Relaxed structures: amorphous Ge40Te37S23

A learned potential made each cell by melting and quenching, and DFT then relaxed it at 0 K.

A cell of the glass, with its volume free (40 Ge, 23 S and 37 Te atoms), relaxed in r2SCAN+rVV10:
100
Lattice="14.2475 0 0 0 14.2475 0 0 0 14.2475" pbc="T T T"
Ge 12.286 6.249 0.198
Te 2.77 0.479 0.329
Te 11.314 8.971 0.518
S 9.307 11.937 0.525
Te 12.691 0.192 0.939
S 9.576 5.892 0.895
Ge 1.286 9.199 0.908
Ge 8.096 13.818 0.937
Ge 10.839 2.249 1.111
Te 6.08 2.305 1.299
Te 7.587 8.685 1.736
Ge 5.607 10.389 1.846
Ge 0.772 3.432 2.096
Te 13.586 10.472 2.126
S 2.902 4.041 2.158
Te 5.923 12.964 2.197
Te 2.828 7.673 2.297
Ge 3.677 1.815 2.681
Te 13.494 5.604 2.724
Ge 9.235 4.817 2.847
Te 9.219 0.818 2.989
Te 1.361 12.386 3.092
Ge 13.687 14.138 3.39
Ge 7.291 3.3 3.596
Te 11.557 3.65 3.567
Te 5.665 5.68 3.56
Ge 10.528 12.447 3.647
Te 3.876 9.806 3.753
Ge 7.509 7.545 4.043
Te 0.635 2.013 4.321
S 9.455 6.499 4.344
Te 11.226 9.722 4.739
S 12.148 13.628 4.926
Ge 3.232 13.848 4.853
S 8.605 12.43 5.192
S 4.687 12.209 5.524
Te 5.209 1.721 5.579
Te 2.204 5.179 5.606
Ge 4.636 4.289 5.667
S 7.135 8.937 5.766
Ge 8.963 10.257 5.861
Te 13.069 6.395 6.239
Te 9.18 2.283 6.488
Te 0.621 8.478 6.485
Ge 0.935 11.805 6.53
Ge 3.165 7.464 6.818
S 2.038 13.927 6.931
Ge 9.574 13.463 7.278
Te 6.148 5.388 7.465
Te 13.267 2.438 7.576
Ge 11.976 9.936 7.558
Ge 0.364 4.821 7.846
Ge 3.982 12.658 7.774
Ge 6.833 2.345 7.947
Te 9.734 6.548 7.943
S 2.588 10.665 7.951
Te 13.113 12.366 8.287
Te 9.414 10.647 8.368
Ge 10.85 2.614 8.522
Te 7.247 13.843 8.798
Te 3.091 2.794 8.888
Ge 4.509 4.954 9.462
Te 2.917 6.974 9.535
Ge 9.813 4.643 9.629
S 10.956 0.687 9.745
S 7.004 7.257 10.103
Ge 9.228 8.105 10.139
Te 12.557 8.662 10.079
S 7.981 3.335 10.186
S 5.648 10.484 10.215
Ge 2.34 10.378 10.285
Ge 14.12 10.868 10.273
Te 13.939 5.215 10.656
Ge 9.042 0.016 10.757
Ge 1.576 3.415 10.942
Te 2.885 12.973 11.034
S 9.894 12.205 11.247
Ge 6.093 4.112 11.286
Te 0.123 1.314 11.508
Ge 6.216 8.758 11.481
Ge 12.24 3.217 11.552
S 5.317 1.999 11.752
Te 10.467 5.97 11.782
Ge 4.934 11.713 11.957
S 13.471 11.409 12.397
S 6.643 13.069 12.508
Ge 12.786 9.3 12.653
S 7.982 9.437 12.778
Ge 8.367 11.634 12.763
S 4.649 8.128 12.939
Te 8.8 1.342 13.111
Te 2.651 4.471 13.089
S 6.738 5.193 13.119
Te 0.483 7.546 13.304
Ge 8.926 4.394 13.417
Ge 4.194 2.44 13.622
S 12.625 3.632 13.837
Ge 4.456 10.178 13.874
S 2.336 10.847 14.057
Ge 0.227 2.075 14.216

A cell of the glass, with its volume free (40 Ge, 23 S and 37 Te atoms), relaxed in r2SCAN+rVV10:
100
Lattice="14.1926 0 0 0 14.1926 0 0 0 14.1926" pbc="T T T"
Te 5.833 5.38 0.086
Te 12.851 5.615 0.157
Ge 1.137 8.67 0.941
Ge 3.887 6.716 1.115
Ge 3.968 0.844 1.331
S 4.569 12.888 1.287
Ge 12.213 13.366 1.323
Te 9.345 3.896 1.437
S 2.224 5.24 1.626
Te 9.227 8.021 1.691
Ge 1.544 1.144 1.822
S 0.443 13.327 1.879
Ge 7.512 9.978 2.067
Ge 12.032 3.084 2.172
Ge 8.344 1.521 2.38
S 2.122 9.757 2.795
Te 5.558 2.232 2.898
Te 8.69 12.175 2.864
Te 11.241 0.615 3.442
S 6.382 5.672 3.416
Ge 4.756 7.194 3.364
Te 0.762 2.705 3.697
S 14.064 7.17 3.684
Ge 9.452 4.948 3.928
Te 5.681 9.574 3.909
Ge 11.81 7.35 4.135
Te 12.752 10.982 4.069
Ge 8.045 7.093 4.174
Ge 0.527 9.214 4.203
Ge 0.249 13.105 4.233
S 11.68 5.002 4.299
Te 6.093 0.051 4.558
Te 2.815 12.73 4.555
S 3.171 6.568 4.878
Ge 13.383 1.054 5.179
Ge 8.639 11.68 5.433
Te 8.592 3.031 5.505
S 9.451 9.629 5.683
Te 4.453 3.656 5.988
S 9.703 13.31 6.483
S 12.079 7.843 6.597
Ge 1.259 9.208 6.591
S 6.691 11.904 6.587
Ge 5.023 1.149 6.658
Te 0.206 4.548 6.827
Ge 4.135 7.287 6.772
S 3.474 9.433 6.9
Ge 11.382 10.175 6.905
Ge 2.994 13.97 6.863
Te 6.702 7.033 7.096
Ge 6.854 4.268 7.526
Ge 14.111 7.154 7.464
Te 0.238 11.416 7.527
S 11.521 1.738 7.594
Te 9.835 5.075 7.593
Te 0.926 1.047 7.735
Ge 2.613 4.25 7.797
Ge 7.913 13.301 8.041
S 6.633 1.065 8.207
S 3.889 12.539 8.387
S 3.076 6.354 8.541
Ge 12.033 13.91 8.654
Ge 10.741 3.134 9.102
Te 9.659 9.341 9.369
Ge 2.053 11.752 9.368
Te 3.002 2.452 9.642
Ge 10.397 6.799 9.659
Ge 5.094 8.869 9.683
Ge 9.73 13.932 9.898
Te 13.104 6.805 10.096
Te 5.482 3.803 10.333
Te 6.712 11.016 10.439
Te 12.987 3.981 10.454
S 12.707 0.713 10.618
Te 2.538 9.605 10.739
S 13.019 11.08 10.74
Te 9.025 2.156 10.768
Te 1.573 13.397 11.339
Ge 10.903 10.54 11.361
Te 5.306 13.223 11.438
S 5.784 7.673 11.526
Te 2.07 5.837 11.796
Ge 4.74 5.734 11.926
Te 9.357 5.913 11.899
Te 9.766 12.703 12.24
Ge 13.059 13.17 12.181
Ge 13.935 9.358 12.274
Ge 11.308 4.015 12.742
Ge 2.771 11.43 12.923
Ge 9.02 8.433 13.149
S 11.318 9.258 13.129
Te 4.056 1.911 13.195
Te 1.059 2.08 13.498
Te 6.714 10.4 13.831
S 0.62 10.758 13.913
Ge 6.189 12.967 13.889
Te 7.796 0.842 13.971
Te 12.222 1.495 14.027
Ge 1.083 4.805 13.955
S 3.306 8.488 14.158

A cell of the glass, with its volume free (40 Ge, 23 S and 37 Te atoms), relaxed in r2SCAN+rVV10:
100
Lattice="14.3845 0 0 0 14.3845 0 0 0 14.3845" pbc="T T T"
Ge 8.32 0.964 0.2
Ge 5.668 9.509 0.443
Ge 1.145 3.836 0.54
Te 7.523 12.636 0.75
Te 1.998 6.482 0.949
Ge 11.967 4.816 0.972
Te 8.404 8.567 1.261
Te 10.585 1.362 1.731
S 3.05 2.992 1.703
Te 12.404 7.516 1.653
S 10.856 11.519 1.804
Ge 0.277 12.34 2.124
S 2.437 12.994 2.082
Te 6.152 1.629 2.319
Ge 3.574 4.99 2.425
S 5.767 5.422 2.355
Te 4.078 9.116 2.62
Te 13.822 3.829 2.819
S 0.104 10.222 2.893
Ge 8.739 10.84 2.949
Ge 11.024 13.501 2.913
Te 9.718 4.828 3.122
Ge 0.207 6.434 3.103
Ge 9.005 7.336 3.449
Ge 3.46 11.49 3.386
Ge 6.69 3.922 3.893
S 5.457 12.359 3.933
Te 13.452 13.943 3.897
Ge 5.333 0.194 4.315
Ge 8.938 1.206 4.399
Te 10.739 9.082 4.354
S 2.866 5.368 4.547
S 9.518 13.284 4.521
Te 2.833 0.865 4.848
S 7.279 7.385 4.91
Ge 0.33 10.534 5.09
S 2.404 11.396 5.415
Ge 4.654 4.383 5.563
Ge 10.35 4.256 5.658
Te 11.032 1.838 6.039
S 0.085 8.575 6.113
Te 12.327 5.797 6.176
Te 12.784 11.872 6.204
Te 6.928 0.654 6.397
Te 3.723 8.345 6.402
Te 7.732 10.661 6.413
Ge 3.191 2.722 6.693
Te 0.57 3.067 6.693
Ge 10.836 7.899 6.676
Ge 8.453 6.928 6.79
S 8.542 4.678 6.945
Ge 3.412 13.571 7.227
Ge 4.707 6.15 7.387
Ge 12.763 9.376 7.457
Ge 5.653 9.627 7.563
Ge 7.167 12.714 7.998
S 1.215 13.733 8.045
Te 4.352 1.506 8.762
Te 6.692 7.42 8.782
S 3.18 5.305 8.86
Te 9.751 12.79 8.93
Ge 0.314 2.579 9.208
Te 4.84 11.583 9.164
Te 13.502 7.563 9.425
S 9.865 8.985 9.397
Te 9.026 2.346 9.64
Te 2.236 10.067 9.554
S 12.889 1.36 9.806
Ge 1.137 12.467 9.873
S 10.171 5.576 9.951
Ge 2.362 1.874 10.43
S 14.098 4.404 10.377
Ge 11.1 7.513 10.52
Te 12.976 11.763 10.51
S 6.377 4.611 10.747
Ge 8.888 0.053 10.796
Ge 4.253 5.297 10.84
Ge 10.073 10.813 10.902
Ge 0.032 9.55 10.959
Ge 12.68 3.014 11.424
Ge 10.307 3.818 11.407
Te 6.336 14.352 11.458
Te 4.059 7.769 11.621
Te 7.584 10.113 11.749
Te 2.086 14.086 11.87
Ge 7.559 6.216 12.044
Te 3.121 3.48 12.344
Ge 13.585 14.353 12.32
S 11.04 8.237 12.615
Ge 6.281 12.099 12.78
Te 10.435 14.233 12.852
S 0.37 8.664 13.016
S 13.237 5.301 13.247
S 13.424 2.113 13.319
Te 3.963 11.172 13.348
Ge 12.965 7.449 13.527
Te 8.982 4.326 13.566
Te 5.432 6.821 13.855
Ge 9.798 11.64 13.925
Te 13.737 12.219 14.146

A cell of the glass, with its volume free (40 Ge, 23 S and 37 Te atoms), relaxed in r2SCAN+rVV10:
100
Lattice="14.4054 0 0 0 14.4054 0 0 0 14.4054" pbc="T T T"
S 4.462 0.526 0.031
Ge 2.678 1.917 0.124
S 0.298 9.917 0.056
S 0.893 0.559 0.18
Te 7.756 7.743 0.357
Ge 13.188 11.678 0.524
S 7.909 1.15 0.688
Te 13.508 4.5 0.681
S 5.402 4.018 0.799
Te 2.941 7.739 1.275
S 3.432 11.627 1.262
Ge 6.757 9.83 1.444
Ge 11.038 4.08 1.486
Ge 10.161 7.852 1.591
Te 11.024 1.538 2.017
Ge 3.523 3.493 2.071
Ge 4.39 9.756 2.163
Te 9.708 12.723 2.386
Ge 7.535 14.245 2.453
Te 13.303 7.981 2.589
S 5.802 12.948 2.699
Ge 3.578 5.947 3.077
Te 14.331 4.066 3.314
Ge 8.317 10.589 3.252
S 10.548 5.074 3.481
Ge 13.065 11.977 3.513
S 4.235 2.047 3.635
Te 6.124 6.177 3.579
S 9.744 8.935 3.604
Te 0.051 14.364 3.589
Ge 12.76 1.887 3.868
Ge 12.512 6.002 4.039
Te 1.168 11.016 4.036
S 7.499 0.796 4.481
Ge 0.34 8.663 4.654
Te 4.517 10.084 4.772
Ge 5.908 13.375 5.039
Te 2.107 6.671 5.217
Ge 9.56 13.722 5.176
Ge 5.74 7.814 5.542
Ge 2.012 0.196 5.639
Ge 4.344 3.28 5.657
Te 8.005 11.53 5.696
Te 1.53 2.86 6.096
Te 11.824 2.344 6.249
S 12.541 6.135 6.238
Te 12.027 12.361 6.297
Te 7.56 3.45 6.528
Te 8.256 7.615 6.486
Ge 13.199 8.308 6.631
Ge 4.342 6.371 7.126
S 11.273 9.303 7.078
Te 4.532 1.038 7.237
Ge 12.871 0.173 7.295
Ge 0.772 11.624 7.332
S 0.692 14.103 7.627
Te 3.436 11.819 8.006
Te 7.011 5.721 8.076
Te 8.587 14.401 8.102
Ge 6.719 1.871 8.532
Ge 1.89 2.256 8.748
Te 0.139 8.11 8.856
Ge 11.399 10.831 8.901
Te 4.383 8.256 9.025
Te 3.745 4.31 9.19
Te 7.695 10.325 9.207
Te 14.017 4.034 9.271
S 12.259 0.234 9.479
Te 14.114 10.683 9.746
Te 9.799 3.587 9.819
Ge 10.911 6.881 9.983
Ge 7.947 12.758 10.031
Ge 12.128 2.373 10.081
Ge 3.518 12.33 10.536
Ge 5.158 2.051 10.747
Ge 3.566 6.474 10.674
S 11.263 9.17 10.713
S 8.745 7.016 11.03
S 1.959 13.87 11.116
Ge 9.043 9.202 11.156
Te 5.747 13.653 11.224
Te 9.888 12.934 11.747
Te 3.324 10.127 11.914
Ge 14.304 4.559 11.957
Te 1.337 6.903 12.019
S 12.107 5.971 12.056
Te 2.67 3.109 12.218
Ge 10.802 4.149 12.171
S 12.138 2.31 12.344
S 6.833 2.65 12.259
S 4.969 6.233 12.365
S 13.346 12.801 12.869
Ge 9.062 10.811 13.036
Ge 1.1 13.269 13.115
Ge 3.244 5.423 13.675
Ge 2.075 11.144 13.949
Te 6.844 11.652 14.036
Te 9.188 4.551 14.167
Ge 6.039 2.077 14.254
Te 11.168 9.882 14.284

A cell of the glass, with its volume free (40 Ge, 23 S and 37 Te atoms), relaxed in r2SCAN+rVV10:
100
Lattice="14.2896 0 0 0 14.2896 0 0 0 14.2896" pbc="T T T"
Te 3.531 5.867 0.036
S 9.592 9.866 0.081
Te 3.241 12.334 0.07
Te 12.305 3.055 0.186
Te 1.959 2.214 0.311
Ge 13.978 5.236 0.47
Ge 8.081 13.926 0.866
Te 5.655 9.42 1.211
Ge 6.936 5.241 1.392
Te 12.575 7.441 1.364
Te 13.525 13.666 1.421
S 9.197 5.16 1.501
S 2.058 8.938 1.619
S 5.717 3.401 2.153
S 8.862 12.202 2.221
S 5.976 14.116 2.219
Te 9.346 1.763 2.819
Te 2.718 1.476 2.918
S 11.883 10.978 2.928
Ge 3.82 9.056 2.991
Ge 14.214 11.257 3.001
Ge 6.809 1.761 3.218
Te 1.316 5.86 3.181
Ge 6.736 12.05 3.324
Ge 0.224 0.796 3.378
Ge 6.863 6.66 3.445
Te 8.357 8.839 3.39
Te 12.986 2.905 3.7
Ge 9.959 13.597 3.877
Te 4.461 6.948 4.429
Te 3.446 11.226 4.481
Te 10.85 5.855 4.668
Ge 13.627 6.621 4.7
Ge 11.79 10.074 4.936
Ge 1.365 3.898 5.154
Te 0.2 13.159 5.204
Ge 10.056 8.365 5.269
Te 7.744 5.195 5.408
Te 14.167 9.19 5.42
Ge 6.26 1.006 5.539
Te 7.813 13.192 5.671
Te 3.769 0.313 5.852
S 11.075 0.923 6.129
Ge 12.647 2.545 6.291
S 0.052 5.432 6.469
S 11.017 11.541 6.475
Ge 6.88 7.736 6.675
Ge 12.286 13.412 6.764
Ge 11.536 4.682 7.039
Ge 3.298 10.645 7.064
Te 3.302 4.524 7.258
Te 6.594 2.435 7.65
Te 0.466 1.677 7.66
S 2.651 8.541 7.668
Te 9.364 8.461 7.711
S 9.645 3.785 7.942
Te 5.72 10.996 7.925
Ge 3.956 1.974 8.048
S 5.925 6.878 8.538
Te 1.746 12.272 8.458
Te 11.952 6.609 8.801
Ge 0.006 10.072 8.848
Ge 1.296 3.885 8.879
Ge 12.567 13.933 9.24
S 10.297 0.32 9.394
Ge 10.361 2.54 9.695
Ge 7.735 6.326 9.828
Te 11.989 11.283 9.84
Ge 13.437 4.792 9.887
Ge 3.035 8.53 9.899
Te 7.361 0.011 10.069
S 6.843 4.169 10.436
S 3.544 6.401 10.39
S 12.456 2.843 10.486
Te 4.949 10.291 10.467
Te 4.656 14.162 10.816
S 8.543 10.707 10.889
Te 2.501 3.026 11.082
Ge 2.778 11.965 11.067
Ge 8.738 3.444 11.332
Te 1.08 9.523 11.311
S 11.042 8.266 11.818
Te 0.076 13.989 11.768
Ge 2.299 5.466 12.018
Te 14.043 6.19 12.042
Ge 8.282 12.682 11.956
S 9.908 5.213 12.126
Te 6.762 7.677 12.286
Ge 12.44 12.195 12.254
Ge 8.997 9.072 12.385
Te 10.444 13.676 13.148
S 8.444 2.446 13.331
Ge 6.058 5.158 13.293
Ge 5.163 14.19 13.547
S 6.75 12.312 13.592
S 13.217 10.638 13.699
Ge 11.616 9.016 13.861
Ge 9.948 4.008 14.024
Ge 3.438 8.766 14.027
Ge 1.292 14.029 14.081

A cell of the glass, with its volume free (40 Ge, 23 S and 37 Te atoms), relaxed in r2SCAN+rVV10:
100
Lattice="14.4672 0 0 0 14.4672 0 0 0 14.4672" pbc="T T T"
Ge 9.558 8.29 0.19
S 0.378 9.686 0.451
Ge 9.969 2.966 0.565
Te 4.273 10.283 0.555
Te 1.177 2.945 0.77
S 11.12 9.772 0.799
S 2.569 6.625 1.113
Te 13.107 5.901 1.201
Ge 3.446 0.07 1.48
Ge 7.078 1.647 1.737
Ge 1.902 10.775 1.66
S 8.881 14.446 1.726
Te 1.142 13.326 1.845
Te 12.253 1.51 1.874
S 5.257 13.299 1.942
Te 5.011 4.145 2.124
Te 9.041 6.887 2.207
Ge 3.169 2.375 2.419
Ge 13.68 3.602 2.413
Ge 8.254 11.431 2.963
Te 8.705 3.362 3.121
Ge 9.952 1.042 3.397
Ge 4.633 10.067 3.486
Ge 7.938 8.843 3.673
Te 12.567 8.918 3.789
Te 2.056 9.369 3.827
Te 5.602 7.645 3.913
S 10.262 11.617 4.137
Ge 5.497 13.565 4.18
S 5.826 1.299 4.473
S 11.488 5.32 4.62
S 0.593 6.162 4.623
Ge 0.173 3.969 4.708
Te 2.466 2.737 4.888
S 7.159 12.358 4.914
S 3.434 13.12 4.981
Ge 13.009 6.881 5.258
Te 13.964 11.957 5.27
Ge 10.656 9.788 5.352
Ge 11.424 1.103 5.537
S 8.899 8.487 5.706
S 6.154 5.122 6.129
Te 0.333 14.407 6.285
S 9.817 2.629 6.438
Ge 11.263 4.279 6.608
Ge 4.998 1.263 6.704
S 10.672 13.728 6.781
Ge 4.704 6.745 6.883
Ge 3.356 12.05 6.967
Te 13.702 3.434 7.085
Te 1.525 8.497 7.06
Ge 1.057 11.067 7.13
Te 5.383 10.515 7.444
Ge 12.431 7.446 7.644
Te 7.367 0.136 7.662
Ge 5.587 3.64 7.694
Te 11.721 9.929 7.743
Te 3.103 4.647 8.418
Te 10.524 5.901 8.466
Ge 14.002 13.802 8.688
Ge 11.583 14.269 8.704
Te 3.235 13.732 8.946
Te 0.115 7.26 9.085
S 0.205 11.706 9.138
S 11.309 1.981 9.278
Ge 5.707 13.61 9.457
Te 5.819 7.325 9.602
Ge 3.97 9.402 9.609
Te 7.346 4.077 9.674
Ge 7.69 1.538 9.929
Te 8.498 10.078 10.003
S 10.501 13.056 10.238
Te 0.51 1.009 10.478
Ge 6.465 11.575 10.584
Ge 3.823 5.943 10.662
S 5.839 0.796 10.987
Ge 12.61 1.991 11.138
Ge 9.338 0.188 11.295
S 4.772 10.564 11.506
Te 13.249 4.405 11.745
Te 13.01 9.223 11.782
Te 2.239 7.811 11.864
Te 3.611 3.805 12.209
Ge 9.064 10.831 12.444
S 1.685 12.112 12.475
Te 10.187 6.78 12.632
Te 7.666 13.065 12.714
Te 11.024 1.085 13.095
Ge 14.39 10.991 13.13
Ge 11.41 10.65 13.246
Ge 0.955 14.155 13.329
Te 3.625 0.458 13.42
Te 7.551 2.846 13.556
Te 6.089 6.816 13.633
S 12.715 12.439 13.613
Ge 11.534 4.775 13.784
S 7.873 9.619 13.918
Ge 5.452 4.338 14.009
Ge 1.224 5.573 14.009
Ge 3.711 7.815 14.102
